Relaxed structures from a DFT study of these cases:
- W on Ga's site with added F near the interface of amorphous Al2O3 on amorphous InGaZnO4
- W on Ga's site near the interface of amorphous Al2O3 on amorphous InGaZnO4

They can include metastable forms and reference structures, such as a clean host or a free molecule. Learned potentials proposed many of the starting structures, and made any amorphous part.

A periodic cell (Al52FGa19In20O158WZn20, charge +2), relaxed in HSE06:
271
Lattice="11 0 0 0 11 0 0 0 25.6374" pbc="T T T"
Ga 8.305 3.753 0.296
O 7.601 9.431 0.253
O 0.275 9.902 0.255
Zn 6.954 0.239 0.425
Zn 3.611 0.537 0.521
In 2.608 3.923 0.456
O 5.686 7.227 0.764
Ga 5.69 5.301 1.056
O 8.952 5.329 1.111
In 10.929 6.102 1.089
In 3.51 7.457 1.131
In 9.427 9.019 1.104
O 5.898 3.239 1.165
O 1.355 7.69 1.161
O 3.838 5.361 1.334
O 3.398 9.761 1.381
O 3.119 2.163 1.555
O 9.088 2.666 1.597
Zn 10.998 2.85 1.62
O 0.49 0.935 1.755
Zn 1.543 9.651 1.786
O 5.799 0.328 2.011
O 0.889 4.469 2.198
Ga 5.895 2.06 2.511
O 9.789 7.452 2.62
O 8.967 10.423 2.615
O 6.336 5.53 2.895
Zn 8.479 5.754 2.974
In 4.625 9.921 3.042
Ga 10.51 0.234 3.121
O 4.111 7.832 3.238
Ga 2.913 1.838 3.319
Zn 8.831 2.768 3.496
O 0.604 9.67 3.549
O 7.165 1.892 3.83
O 4.636 2.504 3.849
Zn 4.995 4.535 3.946
Ga 1.452 4.806 3.906
O 1.345 6.702 3.942
O 3.174 0.125 3.981
Ga 10.992 7.91 3.95
In 6.013 7.331 4.122
O 6.298 9.363 4.09
O 1.711 2.759 4.293
O 9.11 4.46 4.325
In 7.684 10.87 4.321
O 10.033 1.368 4.465
O 3.233 4.951 4.595
Zn 3.138 6.993 4.773
O 7.801 6.838 5.046
Zn 1.893 10.176 4.955
Ga 5.594 2.121 5.493
Zn 10.983 2.712 5.553
O 6.015 3.971 5.605
O 0.712 4.574 5.668
O 10.747 7.957 5.821
O 8.908 10.016 5.775
O 4.866 6.854 5.85
O 6.578 0.7 5.993
In 8.001 4.897 5.971
O 2.436 8.497 6.103
In 2.674 3.587 6.165
Zn 10.889 5.998 6.501
O 4.035 1.896 6.599
In 8.571 8.134 6.556
O 0.954 10.532 6.63
In 9.976 0.338 6.994
O 1.35 2.282 7.139
O 9.67 2.449 7.1
Zn 2.527 0.656 7.304
Zn 5.422 4.877 7.272
O 9.186 6.225 7.324
W 1.118 8.538 7.349
In 4.885 7.908 7.614
O 4.4 9.959 7.669
In 6.389 10.788 7.813
O 3.674 4.137 7.873
O 7.343 4.346 7.878
O 1.112 6.858 7.85
O 6.942 8.627 7.882
F 10.305 9.031 8.085
O 8.386 0.279 8.376
In 8.068 2.475 8.541
Ga 4.256 2.463 8.556
O 6.006 1.859 8.686
O 5.115 6.121 8.671
In 0.215 2.915 8.78
O 1.83 9.183 8.882
Zn 8.593 5.477 9.047
O 3.198 0.808 9.178
O 10.939 0.868 9.22
O 9.466 3.768 9.641
Ga 4.059 10.111 9.583
O 4.56 8.303 9.774
Ga 3.938 5.362 9.868
O 1.532 3.931 9.997
O 5.864 10.527 10.024
In 6.725 8.517 10.112
O 4.287 3.457 10.217
Zn 1.478 0.19 10.264
In 9.419 10.901 10.304
O 7.804 6.653 10.377
Zn 6.171 1.377 10.642
O 8.112 1.59 10.637
O 2.577 6.626 10.643
Zn 1.062 8.132 10.561
O 10.667 6.842 10.938
O 8.562 9.165 10.86
Ga 2.769 3.052 11.166
O 0.257 9.882 11.204
O 4.915 5.846 11.522
O 2.078 1.452 11.591
In 1.001 5.306 11.585
Zn 6.748 5.56 11.631
Ga 9.078 7.486 11.581
Ga 4.116 7.62 11.565
O 3.359 9.683 11.625
In 9.143 2.948 11.729
O 5.845 8.449 12.109
O 5.222 1.293 12.276
O 10.963 3.481 12.382
O 8.155 4.621 12.393
Zn 5.178 10.361 12.443
O 2.676 4.255 12.515
O 10.178 0.895 12.698
Ga 0.914 1.596 12.948
Ga 10.838 10.04 13.091
O 8.327 7.566 13.235
Zn 4.216 4.984 13.327
O 3.477 7.566 13.319
Ga 2.52 9.238 13.269
O 0.802 8.403 13.37
O 0.433 5.665 13.581
Ga 5.938 2.152 13.684
O 7.818 2.265 13.751
O 5.884 3.983 13.776
Ga 6.798 8.403 13.752
O 1.452 10.849 13.837
Al 7.772 4.149 14.063
O 6.361 10.197 14.081
Al 0.071 4.07 14.191
O 0.969 2.557 14.417
Al 0.667 7.071 14.528
O 9.612 10.068 14.485
In 9.279 1.155 14.861
O 9.424 3.858 14.87
O 3.199 9.373 15.031
O 7.467 5.607 15.063
O 4.16 5.764 15.217
Al 3.728 7.596 15.207
O 5.775 7.659 15.229
O 5.364 1.542 15.356
O 2.047 6.843 15.544
O 10.266 7.293 15.544
Al 1.974 10.497 15.655
Al 6.21 10.986 15.65
O 3.094 3.486 15.816
Al 5.83 5.791 15.813
Al 9.864 9.014 15.881
O 0.693 4.363 16.03
Al 2.482 5.146 16.032
Al 8.705 6.545 15.972
Al 1.44 2.607 16.126
O 7.838 0.386 16.231
O 2.265 1.069 16.284
O 8.226 8.304 16.265
O 0.484 9.707 16.321
Al 4.603 2.828 16.414
O 10.518 1.952 16.487
Al 9.782 3.632 16.703
O 5.752 4.176 16.709
O 5.557 9.809 16.775
Al 6.563 8.283 16.907
O 8.064 2.896 17.246
O 8.952 5.234 17.177
O 3.952 7.721 17.225
O 6.655 6.449 17.368
Al 7.279 4.443 17.588
O 2.734 10.207 17.626
Al 7.902 1.234 17.79
O 2.507 5.307 17.799
Al 4.203 9.357 17.805
O 4.301 1.998 17.913
O 1.552 2.658 18.037
Al 2.639 1.102 18.127
Al 0.971 9.632 18.051
Al 2.755 6.952 18.314
O 10.335 3.588 18.49
O 1.389 8.006 18.529
O 6.488 0.601 18.632
Al 10.896 1.855 18.634
Al 1.166 4.388 18.629
O 10.225 9.163 18.585
O 6.767 8.566 18.685
O 0.898 0.269 18.792
O 9.333 0.884 18.755
O 0.132 5.817 18.899
Al 7.22 6.855 19.141
Al 9.467 5.128 19.207
O 7.475 4.82 19.31
O 8.956 6.905 19.331
Al 10.71 7.511 19.274
Al 5.128 1.579 19.453
O 4.555 9.397 19.6
Al 9.486 10.363 19.642
O 3.346 0.94 19.85
Al 6.385 10.031 19.766
O 3.477 6.794 19.918
O 1.906 4.292 20.318
O 0.474 1.965 20.418
O 6.001 2.871 20.426
O 5.971 6.461 20.352
O 7.996 10.223 20.482
Al 0.978 0.241 20.693
Al 4.848 7.821 20.731
Al 6.174 4.69 20.77
O 2.08 9.798 20.836
O 5.575 0.422 20.858
O 9.785 4.767 20.928
Al 3.759 10.532 20.892
Al 2.961 5.535 21.036
O 0.122 7.537 21.002
O 10.444 10.427 21.073
Al 1.32 3.048 21.448
O 6.186 8.86 21.447
O 4.392 4.652 21.628
Al 6.618 1.73 21.786
Al 0.059 5.84 21.791
Al 1.676 8.212 21.769
O 3.617 8.227 22.022
O 1.822 6.309 22.137
Al 7.61 9.658 22.102
O 8.293 2.391 22.225
O 7.211 4.906 22.288
Al 8.899 4.249 22.375
O 1 0.518 22.501
O 2.713 2.5 22.479
O 0.435 3.99 22.619
O 3.86 10.949 22.696
Al 10.621 10.271 22.849
Al 4.162 3.426 22.884
O 7.004 0.137 22.975
O 9.061 9.1 22.971
O 5.652 2.503 23.079
O 9.792 5.978 23.078
Al 2.477 0.884 23.256
O 0.774 8.895 23.28
Al 5.353 10.81 23.632
Al 6.599 5.776 23.705
O 5.051 6.466 23.711
Al 4.127 7.906 23.66
Al 8.741 1.761 23.828
Al 9.27 7.495 23.753
O 10.011 0.547 24.171
O 9.334 3.569 24.205
O 7.586 7.175 24.222
Al 0.124 3.903 24.309
O 5.352 9.138 24.257
O 4.085 3.511 24.66
O 2.801 7.983 24.787
O 2.14 0.526 24.905
Al 5.74 2.681 24.959
Al 1.039 8.398 25.007
O 5.208 0.855 25.065
O 7.527 1.979 25.13
O 6.707 4.627 25.096
O 1.019 5.098 25.219
O 10.264 7.661 25.232
Al 6.529 8.207 25.219
O 0.584 2.553 25.347
Al 0.456 0.722 25.477

A periodic cell (Al52FGa19In20O158WZn20, charge +2), relaxed in HSE06:
271
Lattice="11 0 0 0 11 0 0 0 25.6374" pbc="T T T"
O 7.569 9.451 0.174
O 0.293 9.881 0.224
Ga 8.265 3.669 0.295
Zn 6.896 0.24 0.433
In 2.632 3.979 0.441
Zn 3.681 0.611 0.53
O 5.703 7.232 0.776
In 10.843 6.032 0.939
O 8.885 5.283 1.011
In 9.373 9.047 1.039
Ga 5.711 5.319 1.086
O 5.994 3.264 1.193
In 3.521 7.494 1.218
O 3.855 5.39 1.334
O 3.444 9.762 1.346
O 3.079 2.232 1.531
O 1.334 7.583 1.542
O 9.116 2.647 1.621
Zn 0.028 2.867 1.612
O 0.493 0.906 1.682
Zn 1.636 10.107 1.707
O 5.672 0.405 1.957
O 0.839 4.534 2.232
O 9.751 7.432 2.405
Ga 5.949 2.085 2.553
O 8.912 10.437 2.563
O 6.37 5.573 2.935
Zn 8.483 5.736 2.882
Ga 10.453 0.244 3.047
In 4.61 9.947 3.085
Ga 0.402 7.855 3.158
Ga 2.959 1.958 3.317
O 4.158 7.835 3.255
O 0.596 9.704 3.411
Zn 8.842 2.763 3.534
O 3.095 0.198 3.822
O 4.677 2.584 3.848
O 7.186 1.822 3.9
Ga 1.366 4.773 3.987
O 6.37 9.393 3.966
Zn 5.036 4.62 4.091
In 6.123 7.383 4.181
O 1.716 2.814 4.303
O 9.117 4.509 4.251
O 10.065 1.381 4.392
O 1.005 6.679 4.372
In 7.788 10.804 4.443
O 3.187 5.029 4.599
Zn 3.232 7.013 4.829
Zn 1.794 10.287 4.868
O 7.894 6.969 5.188
Ga 5.646 2.099 5.491
Zn 0.049 2.606 5.633
O 6.112 3.933 5.64
O 2.713 8.737 5.624
O 0.711 4.54 5.796
O 5.006 6.761 5.842
O 9.111 9.917 5.817
O 6.422 0.516 5.968
In 8.125 5.005 5.953
In 2.71 3.694 6.252
Zn 0.067 6.242 6.251
O 4.074 1.959 6.568
O 1.189 10.556 6.698
In 8.631 8.18 6.847
O 0.417 8.015 6.949
O 9.757 2.289 7.111
In 10.13 0.144 7.21
O 1.434 2.333 7.18
Zn 2.618 0.735 7.293
O 9.394 6.26 7.302
Zn 5.619 4.708 7.401
W 2.021 8.64 7.359
O 2.769 7.09 7.704
In 4.935 7.64 7.727
O 3.968 9.652 7.738
O 7.555 4.336 7.83
O 6.849 8.648 7.932
In 6.301 10.776 7.861
O 3.777 4.145 7.958
O 8.299 0.293 8.334
In 8.136 2.433 8.529
F 9.8 9.196 8.497
Ga 4.263 2.423 8.621
O 6.039 1.885 8.652
In 0.235 2.882 8.79
O 5.409 5.943 8.841
Zn 8.752 5.465 9.049
O 3.262 0.836 9.164
O 10.895 0.824 9.207
O 1.835 9.316 9.165
O 9.499 3.715 9.664
Ga 3.897 9.965 9.691
Ga 4.021 5.246 9.871
O 4.591 8.176 9.861
O 5.752 10.486 9.908
O 1.553 3.881 9.998
Zn 1.436 0.158 10.23
In 6.683 8.481 10.186
In 9.312 10.787 10.222
O 4.328 3.364 10.293
O 7.87 6.632 10.365
Zn 0.688 8.304 10.388
Zn 6.157 1.313 10.621
O 8.108 1.528 10.647
O 2.696 6.411 10.623
O 10.656 6.841 10.934
O 8.437 9.159 11.052
Ga 2.762 2.997 11.178
O 0.072 9.971 11.262
O 2.011 1.41 11.564
In 1.079 5.309 11.574
Zn 6.808 5.492 11.569
O 4.984 5.735 11.617
Ga 4.124 7.44 11.592
Ga 9.053 7.454 11.64
O 3.353 9.763 11.627
In 9.159 2.856 11.773
O 5.803 8.415 12.173
O 5.258 1.227 12.283
O 10.972 3.496 12.372
O 8.162 4.548 12.399
Zn 5.127 10.314 12.527
O 2.673 4.156 12.566
O 10.15 0.963 12.848
Ga 0.912 1.607 12.967
Ga 10.774 10.068 13.138
Ga 2.479 9.231 13.216
Zn 4.237 4.862 13.342
O 8.32 7.481 13.304
O 3.405 7.555 13.289
O 0.757 8.427 13.363
O 0.462 5.679 13.561
Ga 5.958 2.094 13.693
O 7.822 2.242 13.798
O 5.885 3.916 13.834
Ga 6.803 8.378 13.775
O 1.432 10.853 13.831
Al 7.76 4.118 14.075
O 6.372 10.172 14.114
Al 0.075 4.084 14.163
O 0.979 2.583 14.426
Al 0.668 7.088 14.514
O 9.572 10.046 14.536
In 9.285 1.149 14.901
O 9.433 3.891 14.87
O 3.198 9.375 14.987
O 7.44 5.572 15.088
O 4.14 5.759 15.201
Al 3.711 7.594 15.179
O 5.754 7.645 15.24
O 5.354 1.51 15.368
O 2.038 6.858 15.549
O 10.274 7.285 15.548
Al 1.972 10.5 15.615
Al 6.216 10.971 15.672
O 3.092 3.49 15.823
Al 5.8 5.782 15.822
Al 8.71 6.529 15.925
Al 9.859 8.997 15.923
O 0.689 4.376 16.045
Al 2.478 5.156 16.026
Al 1.445 2.618 16.124
O 7.834 0.384 16.261
O 2.251 1.065 16.273
O 8.213 8.269 16.27
O 0.499 9.698 16.304
Al 4.601 2.82 16.401
O 10.52 1.966 16.51
Al 9.793 3.661 16.693
O 5.727 4.173 16.728
O 5.557 9.799 16.793
Al 6.55 8.262 16.911
O 8.06 2.919 17.242
O 8.948 5.256 17.182
O 3.939 7.725 17.23
O 6.614 6.438 17.389
Al 7.266 4.467 17.576
O 2.741 10.213 17.632
Al 7.89 1.262 17.794
O 2.505 5.319 17.798
Al 4.2 9.353 17.811
O 4.289 1.988 17.9
O 1.554 2.663 18.03
Al 0.978 9.639 18.027
Al 2.632 1.103 18.107
Al 2.742 6.963 18.311
O 10.336 3.605 18.485
O 1.375 8.018 18.536
O 10.203 9.168 18.533
O 6.48 0.617 18.638
Al 10.887 1.865 18.599
Al 1.159 4.396 18.61
O 6.759 8.568 18.691
O 0.886 0.272 18.769
O 9.32 0.903 18.754
O 0.128 5.827 18.911
Al 7.205 6.857 19.142
Al 9.457 5.138 19.192
O 7.458 4.832 19.309
O 8.943 6.914 19.337
Al 10.691 7.521 19.256
Al 5.11 1.594 19.439
O 4.553 9.407 19.613
Al 9.475 10.368 19.605
O 3.326 0.96 19.849
Al 6.379 10.043 19.751
O 3.454 6.826 19.93
O 1.914 4.296 20.298
O 0.472 1.97 20.394
O 5.968 2.892 20.411
O 5.955 6.481 20.365
O 7.993 10.215 20.469
Al 0.985 0.255 20.658
Al 6.161 4.706 20.755
Al 4.833 7.837 20.759
O 2.084 9.807 20.813
O 5.566 0.439 20.855
O 9.762 4.766 20.916
Al 3.754 10.556 20.877
Al 2.947 5.545 21.027
O 0.099 7.55 20.988
O 10.448 10.435 21.028
Al 1.33 3.046 21.417
O 6.164 8.878 21.48
O 4.38 4.681 21.64
Al 1.673 8.213 21.711
Al 6.595 1.749 21.758
Al 0.043 5.836 21.759
O 1.798 6.316 22.12
O 3.584 8.216 22.062
Al 7.608 9.665 22.089
O 8.27 2.385 22.184
O 7.19 4.918 22.277
Al 8.871 4.244 22.355
O 0.996 0.535 22.483
O 2.714 2.502 22.47
O 0.446 3.992 22.582
O 3.852 10.951 22.682
Al 10.613 10.287 22.79
Al 4.155 3.435 22.872
O 9.068 9.098 22.944
O 7.009 0.139 22.977
O 5.654 2.53 23.059
O 9.789 5.965 23.066
Al 2.476 0.888 23.247
O 0.791 8.941 23.212
Al 5.346 10.803 23.612
Al 6.569 5.776 23.698
Al 9.258 7.485 23.709
Al 4.043 7.903 23.715
Al 8.71 1.742 23.783
O 5.033 6.507 23.767
O 9.995 0.533 24.131
O 9.319 3.545 24.156
O 7.579 7.176 24.205
Al 0.106 3.875 24.257
O 5.269 9.148 24.288
O 4.083 3.521 24.65
O 2.15 0.528 24.909
Al 5.755 2.728 24.932
O 2.696 7.93 24.886
Al 0.992 8.477 24.904
O 5.216 0.891 25.016
O 7.533 1.975 25.119
O 6.66 4.598 25.054
O 1.022 5.067 25.173
O 10.327 7.659 25.162
Al 6.487 8.197 25.185
O 0.542 2.547 25.318
Al 0.432 0.74 25.395

A periodic cell (Al52FGa19In20O158WZn20, charge +1, net moment 1 μB), relaxed in HSE06:
271
Lattice="11 0 0 0 11 0 0 0 25.6374" pbc="T T T"
O 7.604 9.434 0.238
O 0.281 9.905 0.244
Ga 8.303 3.757 0.306
Zn 6.967 0.243 0.451
Zn 3.6 0.546 0.531
In 2.599 3.926 0.455
O 5.682 7.219 0.745
Ga 5.687 5.293 1.055
O 8.947 5.328 1.125
In 10.923 6.106 1.095
In 3.505 7.454 1.126
O 1.352 7.692 1.144
In 9.431 9.022 1.099
O 5.886 3.226 1.151
O 3.835 5.362 1.31
O 3.388 9.766 1.367
O 3.115 2.171 1.56
O 9.099 2.659 1.587
Zn 0.007 2.859 1.63
O 0.483 0.94 1.759
Zn 1.535 9.642 1.793
O 5.82 0.316 2.044
O 0.907 4.48 2.183
Ga 5.88 2.064 2.514
O 9.792 7.463 2.613
O 8.956 10.463 2.564
O 6.335 5.501 2.877
Zn 8.489 5.765 3.01
In 4.587 9.914 3.048
Ga 10.504 0.232 3.127
O 4.091 7.82 3.218
Ga 2.894 1.857 3.328
Zn 8.838 2.763 3.488
O 0.592 9.677 3.548
O 7.175 1.908 3.806
O 4.627 2.502 3.854
Ga 1.463 4.83 3.897
O 1.348 6.726 3.919
O 3.148 0.136 3.971
Zn 5.005 4.531 3.962
Ga 10.981 7.918 3.963
In 6.003 7.299 4.106
O 6.261 9.327 4.068
In 7.61 10.855 4.232
O 1.694 2.796 4.29
O 9.172 4.434 4.329
O 10.06 1.342 4.515
O 3.242 4.968 4.588
Zn 3.126 7.015 4.776
O 7.812 6.787 4.999
Zn 1.877 10.198 4.971
Ga 5.565 2.125 5.513
Zn 10.97 2.812 5.539
O 6.019 3.964 5.615
O 0.749 4.64 5.677
O 8.85 9.973 5.66
O 4.854 6.854 5.841
O 10.735 7.972 5.83
O 6.547 0.684 5.944
In 8.034 4.853 5.977
O 2.409 8.527 6.114
In 2.68 3.642 6.187
Zn 10.891 6.026 6.536
In 8.547 8.117 6.519
O 4.01 1.93 6.617
O 0.902 10.571 6.626
In 9.894 0.406 6.741
O 1.331 2.349 7.138
O 9.644 2.513 7.059
Zn 2.444 0.718 7.327
Zn 5.445 4.896 7.286
O 9.174 6.228 7.325
W 1.094 8.583 7.368
In 4.883 7.916 7.598
O 4.417 9.967 7.63
In 6.409 10.788 7.779
O 3.686 4.169 7.911
O 7.335 4.353 7.897
O 1.1 6.906 7.883
O 6.944 8.629 7.872
F 10.284 9.049 8.098
O 8.43 0.298 8.276
In 8.08 2.483 8.537
Ga 4.269 2.471 8.567
O 6.017 1.851 8.671
O 5.133 6.149 8.684
In 0.215 2.948 8.793
O 1.819 9.237 8.891
Zn 8.585 5.485 9.047
O 3.198 0.819 9.175
O 10.984 0.95 9.336
Ga 4.07 10.132 9.516
O 9.465 3.783 9.652
Ga 3.932 5.359 9.846
O 4.53 8.33 9.765
O 1.559 3.951 10.013
O 5.869 10.527 10.002
In 6.71 8.507 10.097
O 4.308 3.453 10.233
In 9.443 10.855 10.173
Zn 1.501 0.212 10.32
O 7.798 6.652 10.387
Zn 6.2 1.363 10.635
O 8.144 1.551 10.611
O 2.572 6.645 10.649
Zn 1.071 8.146 10.568
O 8.557 9.167 10.829
O 10.672 6.857 10.955
Ga 2.786 3.066 11.186
O 0.251 9.888 11.226
O 4.912 5.856 11.512
O 2.134 1.457 11.649
In 1.005 5.316 11.593
Zn 6.744 5.529 11.609
Ga 9.073 7.499 11.572
Ga 4.101 7.634 11.561
In 9.168 2.914 11.712
O 3.349 9.662 11.673
O 5.839 8.452 12.099
O 5.24 1.292 12.268
O 10.97 3.489 12.386
O 8.143 4.578 12.378
Zn 5.16 10.362 12.431
O 2.681 4.274 12.533
O 10.198 0.927 12.793
Ga 0.948 1.589 12.986
Ga 10.832 10.046 13.1
O 8.327 7.573 13.232
Zn 4.221 5.024 13.315
O 3.486 7.538 13.338
Ga 2.519 9.217 13.295
O 0.8 8.404 13.401
O 0.439 5.666 13.597
Ga 5.927 2.158 13.683
Ga 6.791 8.401 13.737
O 7.801 2.257 13.773
O 5.875 3.991 13.791
O 1.453 10.843 13.866
Al 7.777 4.132 14.055
O 6.348 10.188 14.079
Al 0.076 4.067 14.184
O 1.015 2.589 14.427
Al 0.67 7.067 14.546
O 9.602 10.048 14.491
In 9.281 1.148 14.857
O 9.433 3.845 14.869
O 7.479 5.592 15.063
O 3.197 9.356 15.056
O 4.16 5.753 15.239
Al 3.733 7.581 15.217
O 5.781 7.645 15.229
O 5.356 1.534 15.357
O 2.048 6.834 15.567
O 10.268 7.28 15.561
Al 6.209 10.979 15.644
Al 1.97 10.488 15.665
O 3.097 3.48 15.846
Al 5.838 5.77 15.806
Al 9.862 9.003 15.881
Al 2.487 5.139 16.045
Al 8.705 6.536 15.979
Al 1.444 2.602 16.14
O 0.686 4.357 16.064
O 7.836 0.377 16.231
O 2.265 1.06 16.297
O 8.228 8.293 16.277
O 0.479 9.699 16.335
Al 4.607 2.817 16.422
O 10.531 1.944 16.492
Al 9.801 3.629 16.699
O 5.761 4.16 16.715
O 5.559 9.803 16.775
Al 6.56 8.271 16.902
O 8.075 2.884 17.248
O 8.956 5.223 17.182
O 3.961 7.713 17.237
O 6.66 6.436 17.365
Al 7.288 4.428 17.587
O 2.734 10.197 17.64
Al 7.904 1.223 17.787
O 2.513 5.301 17.813
Al 4.207 9.352 17.806
O 4.304 1.984 17.921
Al 2.64 1.093 18.136
O 1.556 2.649 18.051
Al 0.97 9.623 18.061
Al 2.758 6.947 18.319
O 10.337 3.579 18.496
O 1.389 7.996 18.536
O 6.492 0.59 18.634
Al 10.896 1.847 18.634
Al 1.163 4.382 18.627
O 10.227 9.154 18.601
O 6.765 8.555 18.683
O 0.896 0.262 18.799
O 9.334 0.875 18.755
O 0.128 5.81 18.9
Al 7.219 6.844 19.136
Al 9.466 5.117 19.209
O 7.477 4.806 19.31
O 8.953 6.895 19.335
Al 10.708 7.502 19.279
Al 5.131 1.564 19.458
O 4.556 9.389 19.601
Al 9.486 10.358 19.649
Al 6.386 10.019 19.767
O 3.345 0.93 19.859
O 3.478 6.788 19.924
O 1.899 4.29 20.32
O 5.969 6.448 20.346
O 0.469 1.959 20.421
O 6.004 2.857 20.428
O 7.995 10.216 20.485
Al 0.978 0.237 20.697
Al 4.851 7.811 20.731
Al 6.174 4.677 20.768
O 2.076 9.791 20.835
O 5.574 0.408 20.858
O 9.785 4.756 20.93
Al 3.758 10.517 20.9
Al 2.96 5.527 21.037
O 0.121 7.527 21.006
O 10.443 10.427 21.079
Al 1.317 3.044 21.448
O 6.193 8.843 21.44
O 4.391 4.636 21.618
Al 6.618 1.714 21.792
Al 0.061 5.83 21.796
Al 1.675 8.207 21.771
O 3.62 8.236 22.017
O 1.827 6.306 22.138
Al 7.607 9.65 22.105
O 8.291 2.382 22.227
O 7.207 4.899 22.285
Al 8.894 4.245 22.377
O 1.004 0.514 22.501
O 2.713 2.496 22.472
O 0.44 3.991 22.62
O 3.861 10.947 22.702
Al 4.162 3.418 22.882
Al 10.621 10.272 22.856
O 6.995 0.127 22.972
O 9.06 9.097 22.97
O 5.648 2.489 23.08
O 9.787 5.975 23.073
Al 2.478 0.885 23.258
O 0.775 8.893 23.275
Al 5.35 10.806 23.647
Al 6.595 5.771 23.702
O 5.044 6.454 23.675
Al 4.129 7.9 23.654
Al 8.745 1.766 23.835
Al 9.267 7.491 23.752
O 10.012 0.548 24.168
O 9.331 3.57 24.199
O 7.58 7.173 24.212
O 5.354 9.128 24.25
Al 0.12 3.907 24.311
O 4.079 3.503 24.654
O 2.801 7.979 24.774
O 2.139 0.539 24.906
Al 5.736 2.672 24.962
Al 1.04 8.397 25.005
O 5.208 0.847 25.079
O 7.527 1.975 25.129
O 6.706 4.622 25.089
O 1.011 5.107 25.211
O 10.263 7.662 25.222
Al 6.534 8.207 25.22
O 0.579 2.557 25.346
Al 0.455 0.726 25.487
